Relaxed structures: RbPt2S3

In RbPt2S3, one Pt atom in 8 (6-fold site) was replaced by Co or Ag. All runs used one cell of 24 atoms, in which the atoms and the lattice relaxed.

RbPt2S3 (R-3m), relaxed in PBEsol (GPAW):
{"group": "R-3m", "cell": {"a": 7.088, "c": 19.861}, "sites": [["Pt", "3a", 0, 0, 0], ["Pt", "9e", 0, 0.5, 0], ["Rb", "6c", 0, 0, 0.1934], ["S", "18h", 0.008, 0.504, 0.2753]]}

Co substituting for Pt (6-fold site) in RbPt2S3 (R-3m), 1 in 8, spin-polarized, relaxed in PBEsol (GPAW):
{"group": "R-3m", "cell": {"a": 6.992, "c": 40.112}, "sites": [["Co", "3a", 0, 0, 0], ["Pt", "3b", 0, 0, 0.5], ["Pt", "9d", 0, 0.5, 0.5], ["Pt", "9e", 0, 0.5, 0], ["Rb", "6c", 0, 0, 0.0965], ["Rb", "6c", 0, 0, 0.4028], ["S", "18h", 0.0061, 0.5031, 0.6386], ["S", "18h", 0.0071, 0.5036, 0.8629]]}

Ag substituting for Pt (6-fold site) in RbPt2S3 (R-3m), 1 in 8, relaxed in PBEsol (GPAW):
{"group": "R-3m", "cell": {"a": 7.126, "c": 39.505}, "sites": [["Ag", "3a", 0, 0, 0], ["Pt", "3b", 0, 0, 0.5], ["Pt", "9d", 0, 0.5, 0.5], ["Pt", "9e", 0, 0.5, 0], ["Rb", "6c", 0, 0, 0.0964], ["Rb", "6c", 0, 0, 0.4037], ["S", "18h", 0.0084, 0.5042, 0.8622], ["S", "18h", 0.0249, 0.5124, 0.3634]]}
